Relaxed structures from a DFT study of SiHCH3 adsorbed on Ni/Si-terminated NiSi(111)

They can include metastable forms and reference structures, such as a clean host or a free molecule. Learned potentials proposed many of the starting structures, and made any amorphous part.

A slab (CH4Ni42Si49), relaxed in rev-vdW-DF2 with the first 51 atoms held:
96
Lattice="12.2077 0 0 -3.6401 9.4845 0 0 0 25" pbc="T T F"
Si 10.925 0.632 6
Si 5.643 3.794 6
Si 0.36 6.955 6
Ni 10.224 2.833 6.214
Ni 4.942 5.995 6.214
Ni -0.341 9.156 6.214
Si 5.426 0.475 6.349
Si 0.144 3.637 6.349
Si 7.069 6.798 6.349
Si 1.746 1.488 6.425
Si 8.671 4.65 6.425
Si 3.389 7.811 6.425
Ni 3.874 2.291 6.56
Ni -1.409 5.453 6.56
Ni 5.516 8.614 6.56
Si 8.455 1.331 6.774
Si 3.172 4.492 6.774
Si -2.11 7.654 6.774
Ni 6.365 2.25 7.511
Ni 1.083 5.412 7.511
Ni 8.008 8.573 7.511
Ni -0.119 1.743 7.78
Ni 6.806 4.905 7.78
Ni 1.523 8.066 7.78
Si 9.998 2.662 8.517
Si 4.716 5.824 8.517
Si -0.567 8.985 8.517
Ni 2.372 1.702 8.731
Ni 9.297 4.863 8.731
Ni 4.015 8.025 8.731
Si 6.102 0.357 8.942
Si 4.499 2.505 8.866
Si 0.82 3.518 8.942
Si -0.783 5.667 8.866
Si 7.745 6.68 8.942
Si 6.142 8.828 8.866
Ni 8.229 1.16 9.077
Ni 2.947 4.321 9.077
Ni -2.336 7.483 9.077
Si 0.603 0.2 9.291
Si 7.528 3.361 9.291
Si 2.246 6.522 9.291
Ni 10.721 1.119 10.028
Ni 5.438 4.28 10.028
Ni 0.156 7.441 10.028
Ni 4.236 0.612 10.296
Ni -1.046 3.773 10.296
Ni 5.879 6.934 10.296
Si 2.147 1.531 11.033
Si 9.072 4.692 11.033
Si 3.789 7.854 11.033
Ni 1.453 3.721 11.209
Ni 8.358 6.889 11.235
Ni 6.713 0.563 11.259
Si 8.856 1.336 11.418
Si 3.586 4.521 11.412
Si -1.72 7.658 11.394
Si 5.17 2.377 11.474
Si -0.103 5.524 11.473
Si 6.827 8.693 11.508
Ni 0.398 0.038 11.616
Ni 7.301 3.168 11.584
Ni 2.027 6.33 11.573
Si -0.323 2.241 11.791
Si 6.608 5.391 11.795
Si 1.335 8.546 11.778
Ni 9.75 3.131 12.54
Ni -0.796 9.431 12.518
Ni 4.493 6.312 12.554
Ni 3.279 2.619 12.812
Ni -1.992 5.742 12.827
Ni 4.936 8.94 12.877
Si 1.274 3.463 13.595
Si 8.227 6.622 13.636
Si 6.51 0.285 13.667
Ni 5.694 2.505 13.716
Ni 0.447 5.676 13.699
Ni 7.42 8.86 13.746
Si 7.837 3.182 13.939
Si 2.579 6.355 13.935
Si -1.072 7.521 13.947
Si 9.497 1.236 14.047
Ni -0.521 1.87 13.964
Si 4.221 4.393 14.012
Ni 6.433 5.026 13.986
Ni 1.132 8.177 13.955
Si 1.012 0.087 14.111
Si -1.087 4.064 14.231
Si 5.877 7.244 14.232
Si 4.084 0.931 14.27
Si 2.391 0.873 15.934
H 2.066 2.255 16.43
H -0.856 8.178 17.101
C -1.137 9.194 17.409
H -2.109 9.149 17.925
H 3.253 0.082 18.124

A slab (CH4Ni42Si49), relaxed in rev-vdW-DF2 with the first 51 atoms held:
96
Lattice="12.2077 0 0 -3.6401 9.4845 0 0 0 25" pbc="T T F"
Si 10.925 0.632 6
Si 5.643 3.794 6
Si 0.36 6.955 6
Ni 10.224 2.833 6.214
Ni 4.942 5.995 6.214
Ni -0.341 9.156 6.214
Si 5.426 0.475 6.349
Si 0.144 3.637 6.349
Si 7.069 6.798 6.349
Si 1.746 1.488 6.425
Si 8.671 4.65 6.425
Si 3.389 7.811 6.425
Ni 3.874 2.291 6.56
Ni -1.409 5.453 6.56
Ni 5.516 8.614 6.56
Si 8.455 1.331 6.774
Si 3.172 4.492 6.774
Si -2.11 7.654 6.774
Ni 6.365 2.25 7.511
Ni 1.083 5.412 7.511
Ni 8.008 8.573 7.511
Ni -0.119 1.743 7.78
Ni 6.806 4.905 7.78
Ni 1.523 8.066 7.78
Si 9.998 2.662 8.517
Si 4.716 5.824 8.517
Si -0.567 8.985 8.517
Ni 2.372 1.702 8.731
Ni 9.297 4.863 8.731
Ni 4.015 8.025 8.731
Si 6.102 0.357 8.942
Si 4.499 2.505 8.866
Si 0.82 3.518 8.942
Si -0.783 5.667 8.866
Si 7.745 6.68 8.942
Si 6.142 8.828 8.866
Ni 8.229 1.16 9.077
Ni 2.947 4.321 9.077
Ni -2.336 7.483 9.077
Si 0.603 0.2 9.291
Si 7.528 3.361 9.291
Si 2.246 6.522 9.291
Ni 10.721 1.119 10.028
Ni 5.438 4.28 10.028
Ni 0.156 7.441 10.028
Ni 4.236 0.612 10.296
Ni -1.046 3.773 10.296
Ni 5.879 6.934 10.296
Si 2.147 1.531 11.033
Si 9.072 4.692 11.033
Si 3.789 7.854 11.033
Ni 1.453 3.721 11.21
Ni 8.359 6.89 11.234
Ni 6.712 0.563 11.26
Si 8.856 1.334 11.417
Si 3.587 4.521 11.413
Si -1.72 7.661 11.394
Si 5.171 2.377 11.474
Si -0.102 5.526 11.469
Si 6.828 8.693 11.512
Ni 0.399 0.036 11.614
Ni 7.302 3.168 11.586
Ni 2.03 6.33 11.571
Si -0.327 2.239 11.786
Si 6.611 5.392 11.795
Si 1.332 8.545 11.779
Ni 9.75 3.129 12.54
Ni -0.806 9.433 12.535
Ni 4.495 6.313 12.554
Ni 3.28 2.618 12.814
Ni -1.992 5.738 12.824
Ni 4.935 8.939 12.878
Si 1.265 3.445 13.587
Si 8.234 6.633 13.638
Si 6.511 0.285 13.667
Ni 5.695 2.508 13.718
Ni 0.453 5.669 13.692
Ni 7.426 8.866 13.751
Si 7.838 3.184 13.942
Si 2.581 6.353 13.935
Si -1.065 7.506 13.937
Si 9.492 1.237 14.046
Ni -0.529 1.877 13.959
Si 4.227 4.394 14.011
Ni 6.439 5.031 13.987
Ni 1.133 8.174 13.955
Si 1.013 0.131 14.123
Si -1.09 4.068 14.235
Si 5.883 7.247 14.232
Si 4.09 0.936 14.271
Si 2.445 0.765 15.971
H 2.006 3.207 16.381
H -1.014 9.089 16.909
C 2.065 2.297 16.996
H 1.105 2.172 17.52
H 2.855 2.436 17.75

A slab (CH4Ni42Si49), relaxed in rev-vdW-DF2 with the first 51 atoms held:
96
Lattice="12.2077 0 0 -3.6401 9.4845 0 0 0 25" pbc="T T F"
Si 10.925 0.632 6
Si 5.643 3.794 6
Si 0.36 6.955 6
Ni 10.224 2.833 6.214
Ni 4.942 5.995 6.214
Ni -0.341 9.156 6.214
Si 5.426 0.475 6.349
Si 0.144 3.637 6.349
Si 7.069 6.798 6.349
Si 1.746 1.488 6.425
Si 8.671 4.65 6.425
Si 3.389 7.811 6.425
Ni 3.874 2.291 6.56
Ni -1.409 5.453 6.56
Ni 5.516 8.614 6.56
Si 8.455 1.331 6.774
Si 3.172 4.492 6.774
Si -2.11 7.654 6.774
Ni 6.365 2.25 7.511
Ni 1.083 5.412 7.511
Ni 8.008 8.573 7.511
Ni -0.119 1.743 7.78
Ni 6.806 4.905 7.78
Ni 1.523 8.066 7.78
Si 9.998 2.662 8.517
Si 4.716 5.824 8.517
Si -0.567 8.985 8.517
Ni 2.372 1.702 8.731
Ni 9.297 4.863 8.731
Ni 4.015 8.025 8.731
Si 6.102 0.357 8.942
Si 4.499 2.505 8.866
Si 0.82 3.518 8.942
Si -0.783 5.667 8.866
Si 7.745 6.68 8.942
Si 6.142 8.828 8.866
Ni 8.229 1.16 9.077
Ni 2.947 4.321 9.077
Ni -2.336 7.483 9.077
Si 0.603 0.2 9.291
Si 7.528 3.361 9.291
Si 2.246 6.522 9.291
Ni 10.721 1.119 10.028
Ni 5.438 4.28 10.028
Ni 0.156 7.441 10.028
Ni 4.236 0.612 10.296
Ni -1.046 3.773 10.296
Ni 5.879 6.934 10.296
Si 2.147 1.531 11.033
Si 9.072 4.692 11.033
Si 3.789 7.854 11.033
Ni 6.715 0.559 11.245
Ni 1.442 3.719 11.236
Ni 8.353 6.883 11.242
Si 8.854 1.353 11.408
Si 3.576 4.516 11.407
Si -1.711 7.658 11.419
Si 5.156 2.37 11.458
Si -0.119 5.53 11.495
Si 6.81 8.703 11.466
Ni 0.377 0.003 11.583
Ni 7.298 3.176 11.578
Ni 2.025 6.329 11.58
Si -0.317 2.225 11.79
Si 6.596 5.389 11.801
Si 1.315 8.543 11.798
Ni 9.774 3.136 12.53
Ni -0.802 9.454 12.537
Ni 4.485 6.301 12.574
Ni 4.923 8.955 12.825
Ni 3.288 2.612 12.867
Ni -2.015 5.778 12.869
Si 6.552 0.231 13.644
Si 1.265 3.437 13.637
Si 8.133 6.601 13.62
Ni 5.749 2.459 13.656
Ni 0.445 5.672 13.719
Ni 7.359 8.842 13.701
Si 0.928 0.026 13.94
Si 7.878 3.168 13.935
Si 2.58 6.385 13.947
Si 9.508 1.236 14.023
Ni -0.495 1.854 13.98
Si 4.239 4.38 13.976
Ni 6.422 4.956 14.026
Si -1.078 7.556 14.034
Ni 1.125 8.172 13.99
Si 4.2 0.894 14.221
Si -1.089 4.063 14.234
Si 5.754 7.343 14.291
Si 5.727 5.873 16.063
H 4.378 5.653 16.681
H 8.002 6.283 16.988
C 7.049 5.922 17.4
H 7.21 4.91 17.802
H 6.741 6.579 18.227

A slab (CH4Ni42Si49), relaxed in rev-vdW-DF2 with the first 51 atoms held:
96
Lattice="12.2077 0 0 -3.6401 9.4845 0 0 0 25" pbc="T T F"
Si 10.925 0.632 6
Si 5.643 3.794 6
Si 0.36 6.955 6
Ni 10.224 2.833 6.214
Ni 4.942 5.995 6.214
Ni -0.341 9.156 6.214
Si 5.426 0.475 6.349
Si 0.144 3.637 6.349
Si 7.069 6.798 6.349
Si 1.746 1.488 6.425
Si 8.671 4.65 6.425
Si 3.389 7.811 6.425
Ni 3.874 2.291 6.56
Ni -1.409 5.453 6.56
Ni 5.516 8.614 6.56
Si 8.455 1.331 6.774
Si 3.172 4.492 6.774
Si -2.11 7.654 6.774
Ni 6.365 2.25 7.511
Ni 1.083 5.412 7.511
Ni 8.008 8.573 7.511
Ni -0.119 1.743 7.78
Ni 6.806 4.905 7.78
Ni 1.523 8.066 7.78
Si 9.998 2.662 8.517
Si 4.716 5.824 8.517
Si -0.567 8.985 8.517
Ni 2.372 1.702 8.731
Ni 9.297 4.863 8.731
Ni 4.015 8.025 8.731
Si 6.102 0.357 8.942
Si 4.499 2.505 8.866
Si 0.82 3.518 8.942
Si -0.783 5.667 8.866
Si 7.745 6.68 8.942
Si 6.142 8.828 8.866
Ni 8.229 1.16 9.077
Ni 2.947 4.321 9.077
Ni -2.336 7.483 9.077
Si 0.603 0.2 9.291
Si 7.528 3.361 9.291
Si 2.246 6.522 9.291
Ni 10.721 1.119 10.028
Ni 5.438 4.28 10.028
Ni 0.156 7.441 10.028
Ni 4.236 0.612 10.296
Ni -1.046 3.773 10.296
Ni 5.879 6.934 10.296
Si 2.147 1.531 11.033
Si 9.072 4.692 11.033
Si 3.789 7.854 11.033
Ni 6.715 0.544 11.231
Ni 1.441 3.718 11.222
Ni 8.373 6.884 11.209
Si 8.857 1.343 11.416
Si 3.585 4.508 11.433
Si -1.694 7.648 11.429
Si 5.177 2.37 11.466
Si -0.098 5.51 11.547
Ni 2.022 6.306 11.542
Si 6.805 8.687 11.499
Ni 0.38 0.001 11.576
Ni 7.311 3.167 11.574
Si -0.346 2.21 11.772
Si 6.63 5.394 11.791
Si 1.29 8.541 11.801
Ni 9.766 3.148 12.549
Ni 4.493 6.298 12.581
Ni -0.824 9.466 12.56
Ni 3.29 2.623 12.811
Ni -1.949 5.76 12.916
Ni 4.905 8.942 12.873
Si 6.525 0.342 13.626
Si 1.244 3.321 13.574
Si 8.204 6.622 13.609
Ni 5.724 2.564 13.702
Si 2.614 6.852 13.706
Ni 7.335 8.856 13.729
Si 7.865 3.233 13.945
Ni 0.623 5.628 13.868
Si 0.896 0.041 13.956
Si 9.467 1.256 14.03
Ni -0.531 1.859 13.971
Ni 6.439 5.043 13.986
Ni 1.027 8.34 14.03
Si 4.246 4.384 14.086
Si -1.104 7.57 14.052
Si 4.14 1.035 14.252
Si -1.084 4.067 14.282
Si 5.848 7.23 14.284
Si 2.331 4.892 15.456
H 1.963 3.536 16.032
H 2.994 6.982 16.705
C 2.522 6.024 16.966
H 1.529 6.238 17.39
H 3.133 5.513 17.726

A slab (CH4Ni42Si49), relaxed in rev-vdW-DF2 with the first 51 atoms held:
96
Lattice="12.2077 0 0 -3.6401 9.4845 0 0 0 25" pbc="T T F"
Si 10.925 0.632 6
Si 5.643 3.794 6
Si 0.36 6.955 6
Ni 10.224 2.833 6.214
Ni 4.942 5.995 6.214
Ni -0.341 9.156 6.214
Si 5.426 0.475 6.349
Si 0.144 3.637 6.349
Si 7.069 6.798 6.349
Si 1.746 1.488 6.425
Si 8.671 4.65 6.425
Si 3.389 7.811 6.425
Ni 3.874 2.291 6.56
Ni -1.409 5.453 6.56
Ni 5.516 8.614 6.56
Si 8.455 1.331 6.774
Si 3.172 4.492 6.774
Si -2.11 7.654 6.774
Ni 6.365 2.25 7.511
Ni 1.083 5.412 7.511
Ni 8.008 8.573 7.511
Ni -0.119 1.743 7.78
Ni 6.806 4.905 7.78
Ni 1.523 8.066 7.78
Si 9.998 2.662 8.517
Si 4.716 5.824 8.517
Si -0.567 8.985 8.517
Ni 2.372 1.702 8.731
Ni 9.297 4.863 8.731
Ni 4.015 8.025 8.731
Si 6.102 0.357 8.942
Si 4.499 2.505 8.866
Si 0.82 3.518 8.942
Si -0.783 5.667 8.866
Si 7.745 6.68 8.942
Si 6.142 8.828 8.866
Ni 8.229 1.16 9.077
Ni 2.947 4.321 9.077
Ni -2.336 7.483 9.077
Si 0.603 0.2 9.291
Si 7.528 3.361 9.291
Si 2.246 6.522 9.291
Ni 10.721 1.119 10.028
Ni 5.438 4.28 10.028
Ni 0.156 7.441 10.028
Ni 4.236 0.612 10.296
Ni -1.046 3.773 10.296
Ni 5.879 6.934 10.296
Si 2.147 1.531 11.033
Si 9.072 4.692 11.033
Si 3.789 7.854 11.033
Ni 6.711 0.56 11.242
Ni 1.433 3.721 11.245
Ni 8.367 6.88 11.236
Si 8.854 1.335 11.419
Si 3.571 4.515 11.408
Si -1.706 7.678 11.408
Si 5.168 2.38 11.466
Si -0.127 5.532 11.459
Si 6.806 8.692 11.495
Ni 0.383 0.006 11.581
Ni 7.302 3.165 11.583
Ni 2.015 6.338 11.577
Si -0.328 2.22 11.798
Si 6.608 5.387 11.79
Si 1.313 8.551 11.8
Ni 9.763 3.131 12.538
Ni 4.491 6.298 12.53
Ni -0.798 9.463 12.574
Ni 3.28 2.632 12.825
Ni -1.995 5.774 12.867
Ni 4.91 8.939 12.868
Si 6.492 0.278 13.619
Si 1.269 3.393 13.644
Si 8.189 6.598 13.637
Ni 5.717 2.519 13.7
Ni 0.466 5.62 13.657
Ni 7.37 8.833 13.719
Si 0.938 0.062 13.948
Si 7.853 3.188 13.94
Si 2.595 6.329 13.934
Si 9.487 1.232 14.034
Ni -0.517 1.849 13.99
Si 4.225 4.398 14.023
Ni 6.429 5.016 13.981
Si -1.042 7.543 13.977
Ni 1.14 8.118 14.024
Si -1.083 4.056 14.221
Si 5.835 7.225 14.234
Si 4.11 1.021 14.29
Si 0.457 9.037 16.064
H -0.888 8.814 16.687
H 2.739 9.451 16.969
C 1.789 9.093 17.391
H 1.951 8.083 17.797
H 5.126 0.268 18.218
